Relaxed structures: amorphous Ta62B20Zr18

A learned potential made each cell by melting and quenching, and DFT then relaxed it at 0 K.

A cell of the glass, with its volume free (20 B, 62 Ta and 18 Zr atoms), relaxed in r2SCAN:
100
Lattice="11.9109 0 0 0 11.9109 0 0 0 11.9109" pbc="T T T"
B 6.867 1.545 0.284
Ta 8.773 3.065 0.272
Ta 10.31 8.997 0.43
Ta 8.753 11.841 0.63
Ta 11.319 1.541 0.691
Ta 4.365 1.629 0.707
Ta 4.57 8.075 0.727
Zr 5.428 4.789 0.87
B 0.537 11.176 1.186
Ta 6.017 11.342 1.198
Ta 7.639 7.376 1.275
B 7.931 9.766 1.32
B 0.324 8.02 1.428
Ta 11.168 4.345 1.608
B 2.054 8.119 1.694
Ta 1.898 3.22 1.768
Ta 3.013 5.869 1.834
Ta 3.08 10.594 1.753
B 10.8 11.21 1.827
Ta 10.329 6.955 2.324
Ta 6.831 2.185 2.364
Ta 8.36 4.794 2.351
B 11.888 2.689 2.936
Zr 1.458 0.822 3.03
Ta 9.347 9.471 3.049
Ta 0.478 9.575 2.971
Zr 9.763 1.762 3.195
Ta 5.545 6.313 3.171
Zr 6.281 9.25 3.195
Ta 0.962 6.617 3.282
Ta 4.653 0.431 3.447
Zr 4.261 3.42 3.395
Ta 3.489 8.475 3.506
B 6.592 4.168 3.827
Zr 7.669 11.654 3.907
Ta 8.147 6.689 4.429
Zr 10.603 4.789 4.611
Zr 1.521 3.772 4.737
Ta 2.494 10.75 4.797
Ta 10.92 7.969 4.908
B 1.571 8.3 4.949
Ta 6.431 2.04 5.044
Ta 3.246 6.267 5.019
Zr 10.516 10.879 5.159
Ta 5.633 7.705 5.519
Ta 5.504 10.857 5.679
Zr 5.379 4.609 5.949
Ta 8.199 9.146 5.996
Zr 3.533 1.699 6.086
Zr 0.493 0.747 6.247
Zr 9.095 1.406 6.345
Ta 8.231 4.211 6.301
Ta 1.019 6.434 6.466
Ta 3.267 8.898 6.728
Ta 0.531 9.403 6.821
B 2.827 4.772 6.905
B 2.258 11.188 7.001
Ta 10.194 6.622 7.21
B 10.228 8.988 7.155
Ta 7.433 6.542 7.47
Ta 10.743 3.785 7.662
Ta 1.55 3.004 7.786
B 10.906 1.53 7.896
Zr 6.261 2.184 7.912
Ta 4.278 6.55 7.903
Ta 6.073 8.901 7.894
Ta 7.493 11.314 7.925
B 2.21 0.727 7.979
Ta 4.377 11.366 8.056
Ta 10.413 11.133 8.179
B 6.321 4.706 8.38
Ta 4.057 4.088 8.848
Ta 1.147 5.329 8.957
Ta 1.771 7.867 9.059
Ta 8.659 8.843 9.058
Ta 1.633 10.703 9.153
Ta 8.529 4.487 9.348
B 9.16 6.676 9.276
B 10.655 5.682 9.409
Ta 11.179 8.326 9.523
B 5.72 10.432 9.51
Ta 0.397 1.292 9.582
Ta 3.631 1.512 9.601
Zr 9.21 1.533 9.711
Ta 4.154 8.709 9.808
B 8.696 11.087 10.154
Zr 6.455 6.626 10.281
Ta 6.495 0.468 10.359
Ta 11.117 3.758 10.644
Ta 6.178 3.321 10.66
Ta 3.46 6.196 10.834
Ta 11.121 11.118 10.943
Zr 2.241 3.582 11.085
Ta 4.049 10.976 11.072
Ta 6.942 9.603 11.16
Ta 9.582 6.155 11.526
B 7.628 5.067 11.74
Ta 1.511 9.302 11.687
Ta 1.854 0.533 11.774
Zr 0.591 6.359 11.757

A cell of the glass, with its volume free (20 B, 62 Ta and 18 Zr atoms), relaxed in r2SCAN:
100
Lattice="11.921 0 0 0 11.921 0 0 0 11.921" pbc="T T T"
Ta 8.749 10.857 0.03
Ta 6.198 0.247 0.288
Ta 3.406 1.05 0.264
Zr 3.649 7.297 0.393
Zr 3.471 4.052 0.586
Zr 11.014 8.944 0.719
B 0.216 6.781 0.989
Ta 6.442 7.973 0.951
Ta 11.326 4.531 1.089
Ta 8.408 6.137 1.186
Ta 4.429 10.032 1.204
Zr 9.279 2.172 1.298
Zr 1.637 11.22 1.332
B 6.736 10.365 1.662
Ta 10.666 11.549 1.723
Zr 6.147 2.811 1.862
Zr 1.235 2.548 2.149
Ta 1.804 5.612 2.213
Ta 5.29 5.628 2.208
B 3.636 2.026 2.311
Ta 1.448 8.38 2.287
B 4.817 8.038 2.529
Zr 8.736 8.952 2.477
Ta 10.887 6.615 2.868
Ta 5.073 0.248 3.061
Ta 8.089 11.733 3.067
Ta 3.658 3.781 3.721
Zr 9.086 4.535 3.696
Zr 10.794 1.578 3.808
Ta 3.135 10.053 3.765
Ta 6.004 9.528 3.857
B 9.974 10.877 3.935
Zr 3.368 7.005 4.044
Zr 6.749 6.729 4.106
Ta 11.29 8.882 4.111
B 6.193 4.079 4.152
Ta 0.44 11.159 4.196
B 0.894 6.889 4.255
Ta 2.406 1.079 4.403
Ta 0.611 4.418 4.379
Ta 7.9 2.12 4.573
Ta 8.692 8.963 5.334
Ta 5.319 2.194 5.419
B 0.567 2.489 5.448
B 8.617 6.492 5.623
Ta 11.179 6.518 5.838
B 2.025 11.136 5.841
Ta 4.319 11.105 5.852
Ta 4.775 5.116 6.006
Ta 1.501 8.743 6.011
Ta 6.939 11.69 5.967
Ta 9.599 11.898 6.128
Ta 10.116 2.944 6.166
Ta 7.396 4.477 6.187
B 6.39 9.426 6.186
B 9.488 5.152 6.275
Ta 2.125 5.926 6.425
Ta 4.221 8.221 6.369
Ta 2.822 2.895 6.517
Ta 0.353 0.692 6.718
B 2.656 0.579 6.811
Ta 6.66 7.245 7.106
Ta 10.936 9.414 7.06
B 5.275 3.288 7.52
Ta 0.43 3.844 7.481
Ta 7.456 2.156 7.683
Ta 9.277 7.012 7.829
Ta 4.694 0.932 7.924
B 4.441 6.395 7.868
Ta 8.237 9.639 7.888
Ta 5.357 9.901 8.178
Ta 2.259 10.641 8.166
Ta 9.707 4.456 8.545
Ta 0.245 6.673 8.539
B 0.651 9.008 8.573
Ta 2.72 7.821 8.704
Ta 6.404 4.908 8.784
Zr 10.464 1.833 8.99
Zr 3.168 4.61 9.046
Ta 1.905 1.5 9.061
Ta 7.157 11.844 9.246
Zr 11.357 11.192 9.703
Ta 5.177 7.48 9.764
Ta 10.171 8.763 9.874
Ta 7.821 6.918 10.218
Zr 5.128 2.456 10.267
Ta 0.291 3.941 10.341
Zr 4.107 10.957 10.38
B 1.754 11.618 10.551
Ta 8.056 1.806 10.768
B 2.425 2.762 10.815
Ta 6.787 9.598 10.766
Zr 1.463 9.131 10.887
Ta 1.442 6.162 11.144
Ta 10.509 6.477 11.139
Ta 8.793 4.301 11.168
B 10.088 0.707 11.403
Ta 6.01 5.172 11.547
Ta 0.334 1.409 11.581
B 8.745 8.264 11.859

A cell of the glass, with its volume free (20 B, 62 Ta and 18 Zr atoms), relaxed in r2SCAN:
100
Lattice="11.9271 0 0 0 11.9271 0 0 0 11.9271" pbc="T T T"
Ta 0.818 2.371 0.22
Ta 1.898 10.855 0.211
Zr 5.341 3.275 0.289
Zr 0.598 5.585 0.317
Ta 7.744 7.619 0.429
Ta 10.143 3.826 0.615
Ta 0.218 8.436 0.598
Ta 7.783 11.068 0.841
Zr 11.126 11.418 0.766
B 4.338 5.436 1.031
Ta 2.859 7.249 1.135
Ta 4.459 0.515 1.348
B 7.935 3.449 1.501
Ta 10.093 6.538 1.721
Ta 2.542 3.774 1.773
Ta 6.653 5.322 1.781
B 7.132 9.22 1.937
B 5.744 10.333 1.975
Ta 5.357 7.755 2.145
Ta 6.902 1.68 2.448
Zr 9.834 1.457 2.492
Zr 9.61 9.531 2.637
Zr 3.424 9.887 2.607
Ta 11.642 4.148 2.764
Zr 1.544 0.799 2.919
Ta 0.447 9.552 3.123
Ta 1.004 6.623 3.192
Ta 3.987 5.43 3.342
Ta 7.929 7.437 3.432
B 3.315 7.593 3.546
Ta 8.711 4.32 3.604
Ta 4.164 2.592 3.712
B 6.209 6.095 3.9
Zr 5.089 0.149 4.002
Ta 6.786 9.9 4.048
Ta 10.311 6.49 4.482
B 6.391 2.21 4.629
Ta 1.589 3.449 4.566
Ta 11.022 11.592 4.616
Ta 10.755 2.797 5.014
Ta 8.111 0.239 5.073
Ta 5.152 7.831 5.059
B 0.462 7.73 5.175
Ta 5.725 4.403 5.333
Zr 2.164 9.511 5.259
Ta 10.463 8.994 5.6
Ta 2.617 0.776 5.671
B 0.35 1.245 5.702
Zr 2.73 6.514 5.765
B 9.688 4.694 6.017
Ta 7.855 6.169 5.989
Ta 4.955 10.763 6.136
Zr 8.137 2.883 6.224
Zr 0.073 5.424 6.332
Ta 3.267 3.668 6.606
Ta 5.458 1.791 6.698
Zr 7.216 9.071 6.97
B 10.525 3.604 7.237
Ta 10.201 1.16 7.301
B 2.887 10.837 7.26
Ta 0.583 11.407 7.306
Ta 0.744 2.618 7.486
B 6.642 4.232 7.575
Ta 5.508 6.313 7.658
Zr 0.81 8.207 7.721
Ta 3.834 8.548 7.836
Ta 7.408 0.08 7.908
Ta 9.857 10.369 7.97
Ta 10.106 7.613 8.219
Ta 3.05 1.163 8.271
Ta 8.957 4.953 8.302
Ta 2.883 5.881 8.515
B 2.465 3.563 8.833
Ta 4.995 10.941 8.773
B 5.371 1.356 9.005
B 5.747 8.637 9.012
Ta 4.76 3.612 9.105
Ta 7.457 2.586 9.215
B 6.673 4.93 9.185
Zr 0.307 5.183 9.256
Zr 7.656 7.23 9.457
Ta 2.403 10.529 9.489
Ta 10.291 2.959 9.693
Ta 0.353 0.755 9.886
B 1.473 2.756 9.928
Ta 7.448 9.979 9.932
Ta 11.807 9.923 9.977
Ta 9.388 0.114 10.108
B 11.737 7.605 10.17
Ta 2.157 7.786 10.409
Ta 9.996 6.235 10.824
Zr 5.14 6.497 10.846
Ta 6.287 0.455 10.89
Ta 3.368 1.145 10.917
Ta 2.874 4.51 11.022
Ta 7.814 4.689 11.183
Ta 9.688 9.082 11.249
B 10.651 1.662 11.562
Zr 4.741 9.752 11.583
Ta 8.365 1.854 11.885

A cell of the glass, with its volume free (20 B, 62 Ta and 18 Zr atoms), relaxed in r2SCAN:
100
Lattice="11.9116 0 0 0 11.9116 0 0 0 11.9116" pbc="T T T"
Ta 6.057 7.897 0.132
Ta 10.515 8.522 0.073
Ta 1.416 4.256 0.536
B 9.215 10.567 0.523
Zr 7.084 4.74 0.556
Ta 0.704 6.975 0.664
Zr 6.805 11.055 0.744
Ta 1.407 10.037 0.781
Ta 4.244 3.488 1.025
B 5.175 1.2 1.191
Ta 9.157 0.918 1.334
B 9.26 3.317 1.313
Ta 10.186 5.495 1.418
Ta 3.143 6.583 1.494
B 0.767 0.159 1.553
Ta 8.312 8.079 1.644
Ta 4.224 9.57 1.551
Ta 3.081 0.253 2.052
Ta 11.576 2.099 2.163
Ta 6.98 2.286 2.171
Ta 10.856 10.75 2.221
Ta 5.583 6.155 2.584
B 4.532 1.899 2.659
Ta 10.739 7.902 2.814
Ta 2.286 2.798 2.916
B 4.01 8.044 3.027
B 3.393 4.889 3.104
Ta 5.713 0.067 3.29
Zr 0.807 5.381 3.352
Ta 9.275 3.508 3.638
Zr 8.257 10.783 3.559
Zr 1.472 8.568 3.691
Zr 6.32 8.634 3.831
Ta 5.209 3.646 3.865
Ta 0.955 11.759 3.957
Ta 8.371 6.139 4.058
B 8.856 8.399 4.117
Ta 10.067 0.93 4.285
Zr 3.682 10.149 4.414
Ta 3.728 6.69 4.693
Ta 3.637 1.237 4.861
Ta 0.371 2.566 4.991
Ta 10.605 10.108 5.038
Ta 7.292 1.99 5.155
Ta 2.809 4.054 5.464
Ta 10.694 7.543 5.474
B 8.316 4.212 5.642
Ta 10.74 4.897 5.675
Ta 6.219 11.217 5.926
B 2.095 11.807 5.913
Zr 6.124 5.519 6.01
B 2.902 8.6 6.062
Ta 8.178 8.561 6.322
Zr 1.434 6.611 6.355
Ta 5.225 8.45 6.619
Ta 1.09 9.814 6.59
Ta 11.717 0.36 6.661
Ta 8.899 11.755 6.658
Ta 9.668 2.643 6.783
Zr 4.907 2.639 6.951
B 7.441 3.516 7.09
Ta 3.78 10.849 7.211
Ta 8.564 5.721 7.417
Ta 2.23 1.497 7.587
Ta 0.927 4.02 7.842
Ta 3.792 5.386 7.881
Ta 7.126 1.362 8.1
B 10.532 4.368 8.09
Zr 11.063 6.803 8.14
Ta 7.206 10.312 8.306
Ta 2.983 8.176 8.395
Zr 10.443 9.955 8.438
B 8.729 7.999 8.654
Zr 6.358 7.267 8.935
Ta 6.048 4.271 8.972
Zr 11.539 1.79 9.086
Ta 4.535 0.751 9.155
Zr 8.661 3.555 9.519
Zr 1.897 10.938 9.499
Ta 5.057 9.727 9.703
Ta 3.278 3.359 9.909
B 9.981 8.041 9.859
Ta 1.866 5.858 9.989
Ta 0.586 8.414 10.036
B 6.493 11.655 10.146
Zr 8.881 0.489 10.204
B 0.934 3.629 10.287
Ta 11.132 5.23 10.397
Ta 8.193 9.389 10.629
Ta 8.536 6.505 10.778
B 5.283 3.839 11.025
Ta 4.496 5.881 10.95
Ta 6.298 1.906 11.155
Ta 3.137 8.416 11.152
Ta 11.261 11.509 11.476
Zr 1.768 1.416 11.569
Ta 10.897 2.707 11.562
Ta 4.23 11.549 11.562
B 9.276 4.336 11.66
B 8.464 2.646 11.792

A cell of the glass, with its volume free (20 B, 62 Ta and 18 Zr atoms), relaxed in r2SCAN:
100
Lattice="11.9207 0 0 0 11.9207 0 0 0 11.9207" pbc="T T T"
Ta 0.084 0.266 0.08
Ta 5.156 0.986 0.085
B 7.375 4.926 0.34
Zr 9.144 6.565 0.513
Ta 0.513 4.641 0.566
Ta 0.086 7.437 0.684
Zr 9.948 9.789 0.657
Zr 3.084 8.32 0.803
Ta 9.455 0.974 0.878
Zr 5.911 6.932 0.899
Ta 9.62 3.747 0.966
B 7.769 8.472 1.095
Ta 5.038 3.925 1.272
B 1.967 6.194 1.323
B 1.881 0.384 1.583
B 3.615 6.12 1.752
Ta 0.93 10.055 1.9
Zr 7.304 10.645 1.981
Ta 4.098 10.848 2.055
Ta 6.853 1.72 2.178
Zr 0.22 2.234 2.405
Ta 3.604 1.656 2.471
Ta 2.504 4.285 2.654
Zr 7.417 4.758 2.797
Ta 10.431 8.3 3.039
Ta 10.279 11.602 3.056
Ta 7.716 7.602 3.258
Ta 10.111 5.615 3.36
Ta 4.831 6.268 3.541
Ta 1.549 6.944 3.451
Zr 9.198 2.503 3.896
Ta 1.77 0.021 3.964
Ta 5.147 3.333 4.248
Ta 5.318 9.372 4.179
B 3.992 11.458 4.183
Ta 2.645 9.416 4.251
Zr 6.209 0.358 4.697
B 3.873 1.186 4.768
Ta 0.223 4.652 4.811
B 11.445 6.981 4.811
Ta 8.109 9.921 4.783
Ta 2.095 2.633 4.863
Zr 11.709 9.696 4.942
Zr 11.451 1.04 5.243
B 3.576 7.507 5.182
Ta 8.176 5.226 5.647
Zr 3.21 5.115 5.681
Ta 6.013 7.166 5.757
Ta 9.28 7.905 5.813
Ta 8.787 0.268 6.274
Ta 7.257 2.653 6.259
Ta 1.293 7.33 6.342
B 3.886 8.933 6.283
Ta 3.9 11.375 6.421
B 9.9 10.116 6.488
Ta 4.456 2.312 6.796
Ta 1.643 10.159 6.903
Ta 10.461 5.909 6.999
Ta 6.127 9.459 7.082
Ta 1.732 1.496 7.241
Zr 10.508 2.943 7.182
Ta 5.796 4.81 7.281
Zr 1.106 4.585 7.723
Ta 3.891 6.975 7.731
Ta 10.968 11.908 7.825
Ta 6.361 0.078 7.974
Ta 11.403 9.035 7.968
B 8.309 1.845 8.098
Ta 7.672 6.977 8.213
Ta 8.525 9.928 8.284
B 11.881 6.746 8.394
Ta 8.323 4.216 8.597
B 8.716 0.283 8.74
Ta 3.914 9.845 8.834
Ta 3.547 4.068 9.046
Ta 6.169 2.526 9.138
Ta 3.769 1.185 9.344
Zr 1.29 11.519 9.272
B 6.231 10.094 9.456
Ta 0.563 2.387 9.723
Zr 1.747 7.106 9.788
Zr 10.912 4.93 10.035
Ta 5.121 7.707 10.012
Ta 10.33 7.875 9.979
Ta 9.55 2.049 10.138
B 5.237 11.441 10.075
Ta 10.181 10.972 10.172
B 1.568 4.407 10.334
Ta 6.144 5.12 10.34
Ta 7.716 8.675 10.726
Ta 7.505 11.724 10.753
B 4.647 3.152 10.933
B 8.534 4.503 10.956
Ta 0.609 9.482 10.999
Zr 2.917 11.258 11.521
Ta 7.226 2.714 11.635
Ta 3.343 5.344 11.552
Ta 5.541 9.848 11.766
Ta 2.385 2.501 11.869
B 11.322 2.536 11.875

A cell of the glass, with its volume free (20 B, 62 Ta and 18 Zr atoms), relaxed in r2SCAN:
100
Lattice="11.9014 0 0 0 11.9014 0 0 0 11.9014" pbc="T T T"
B 8.871 6.958 0.229
B 1.872 11.095 0.237
Ta 7.735 2.469 0.296
Ta 9.603 4.775 0.461
Ta 4.312 11.137 0.648
Ta 0.752 9.113 0.687
Zr 9.408 10.734 0.696
Ta 1.989 1.483 0.876
Zr 6.865 8.847 0.897
Ta 1.475 5.832 0.976
Ta 11.676 11.892 1.305
B 9.272 1.153 1.544
Ta 3.611 3.54 1.553
B 1.194 3.601 1.609
Ta 6.098 4.698 1.605
Zr 3.791 8.213 1.631
Ta 11.005 2.676 1.679
Ta 10.33 8.078 1.69
B 5.936 2.434 1.921
Ta 6.96 0.309 2.012
Ta 11.147 5.442 2.601
Zr 8.216 6.385 2.586
Ta 2.268 10.717 2.604
Ta 4.206 1.084 2.979
Zr 8.329 3.227 3.081
Ta 5.13 10.303 3.279
Ta 3.843 5.789 3.376
Ta 1.087 7.585 3.43
Zr 1.172 1.461 3.451
Ta 11.378 10.085 3.528
Zr 8.264 9.721 3.581
Ta 9.73 0.589 3.708
B 3.364 3.289 3.795
B 6.332 5.336 3.819
Ta 6.024 7.642 3.765
Ta 1.444 4.502 3.865
B 9.719 5.21 4.192
B 1.527 9.945 4.526
Zr 5.61 3.179 4.608
Ta 10.018 7.745 4.627
Ta 3.394 8.46 4.676
Ta 6.68 0.051 4.825
Zr 10.923 3.041 4.964
B 3.501 4.386 5.171
Ta 8.003 5.111 5.511
Ta 3.221 11.262 5.518
Ta 2.66 2.247 5.63
Ta 0.433 11.833 5.838
Ta 11.367 5.908 5.874
Ta 8.207 1.891 6.022
Ta 2.27 6.196 6.005
Ta 9.869 10.627 5.974
Zr 5.227 6.041 6.051
Ta 7.682 8.11 6.229
Ta 0.575 8.841 6.177
Ta 5.407 9.692 6.264
B 0.523 2.167 6.668
Ta 5.163 1.124 6.897
B 9.311 6.402 6.912
Zr 9.726 3.835 7.522
Ta 6.524 3.683 7.569
Ta 3.753 3.968 7.552
Ta 0.911 4.247 7.624
B 5.808 7.649 7.591
Ta 10.073 8.431 7.616
Zr 7.464 10.893 7.648
B 0.7 6.913 7.693
B 11.53 10.506 7.728
Zr 3.232 8.219 7.757
Zr 10.788 1.097 8.057
Ta 2.315 1.64 8.124
Ta 2 10.817 8.132
Ta 7.622 6.2 8.461
Ta 10.695 5.973 8.891
Zr 7.344 1.449 9.129
B 4.63 2.075 9.109
Ta 4.662 6.247 9.141
Ta 0.306 8.687 9.232
Ta 4.842 11.273 9.211
Ta 6.202 8.779 9.403
Ta 9.729 10.86 9.49
Ta 1.739 6.152 9.796
Ta 8.616 3.897 10.02
Ta 5.748 3.936 10.327
Zr 8.889 8.471 10.306
Ta 3.033 3.591 10.373
Ta 0.322 11.39 10.396
Ta 2.831 0.568 10.456
Zr 0.167 3.499 10.609
B 9.037 6.128 10.556
Zr 2.899 9.143 10.592
Ta 10.011 1.373 11.049
Ta 7.006 11.177 11.003
B 5.054 7.855 11.122
B 10.95 9.413 11.088
B 5.175 9.635 11.168
Ta 6.865 6.276 11.268
Ta 11.217 6.947 11.312
Ta 5.12 1.599 11.684
Ta 4.036 5.91 11.835
